Relaxed surfaces of Sb2Te3 (R-3m)

Miller indices refer to the conventional cell with roughly a = 4.3 Å, c = 30.5 Å. A slab's termination, or an adsorbate's site, needn't be the most stable one. Unless it was free, the lattice is the bulk crystal's, which may come from another functional.

A (0001) slab with N added as an adsorbate (NSb6Te9, net moment 0.8 μB), relaxed in RPBE with the first 9 atoms held:
16
Lattice="0 7.2772 0 -6.3022 3.6386 0 0 0 21.6941" pbc="T T F"
Te 0 0 5.747
Te -2.101 3.639 5.747
Te -4.201 7.277 5.747
Sb -2.101 1.213 7.517
Sb -4.201 4.851 7.517
Sb 0 4.851 7.517
Te -4.201 2.426 9.597
Te 0 2.426 9.597
Te -2.101 6.064 9.597
Sb -2.045 3.673 11.559
Sb -4.145 7.313 11.561
Sb -6.255 3.672 12.341
Te -0.007 4.637 13.497
Te -2.294 8.595 13.5
Te -3.589 5.206 13.815
N -5.291 4.232 14.074

A (0001) slab with N added as an adsorbate (NSb6Te9, net moment 0.9 μB), relaxed in RPBE with the first 9 atoms held:
16
Lattice="0 7.2772 0 -6.3022 3.6386 0 0 0 21.6941" pbc="T T F"
Te 0 0 5.747
Te -2.101 3.639 5.747
Te -4.201 7.277 5.747
Sb -2.101 1.213 7.517
Sb -4.201 4.851 7.517
Sb 0 4.851 7.517
Te -4.201 2.426 9.597
Te 0 2.426 9.597
Te -2.101 6.064 9.597
Sb -1.991 3.399 11.653
Sb -6.268 10.649 11.669
Sb -4.118 7.118 11.823
Te -6.272 8.304 13.454
Te -1.702 1.239 13.696
Te -4.517 4.88 13.756
N -6.248 5.495 14.623

A (0001) slab with N added as an adsorbate (NSb6Te9), relaxed in RPBE with the first 9 atoms held:
16
Lattice="0 7.2772 0 -6.3022 3.6386 0 0 0 21.6941" pbc="T T F"
Te 0 0 5.747
Te -2.101 3.639 5.747
Te -4.201 7.277 5.747
Sb -2.101 1.213 7.517
Sb -4.201 4.851 7.517
Sb 0 4.851 7.517
Te -4.201 2.426 9.597
Te 0 2.426 9.597
Te -2.101 6.064 9.597
Sb -2.061 3.625 11.7
Sb -4.2 7.324 11.705
Sb -6.156 3.725 11.753
Te -3.867 5.046 13.589
Te -0.288 5.066 13.614
Te -2.06 8.133 13.617
N -2.041 6.102 14.343

A (0001) slab with N added as an adsorbate (NSb6Te9), relaxed in RPBE with the first 9 atoms held:
16
Lattice="0 7.2772 0 -6.3022 3.6386 0 0 0 21.6941" pbc="T T F"
Te 0 0 5.747
Te -2.101 3.639 5.747
Te -4.201 7.277 5.747
Sb -2.101 1.213 7.517
Sb -4.201 4.851 7.517
Sb 0 4.851 7.517
Te -4.201 2.426 9.597
Te 0 2.426 9.597
Te -2.101 6.064 9.597
N -3.525 2.824 11.567
Sb -1.674 3.895 12.096
Sb -5.36 3.923 12.467
Sb -3.496 7.972 12.472
Te -1.371 1.693 14.123
Te -3.434 5.249 14.127
Te -5.643 8.886 14.172
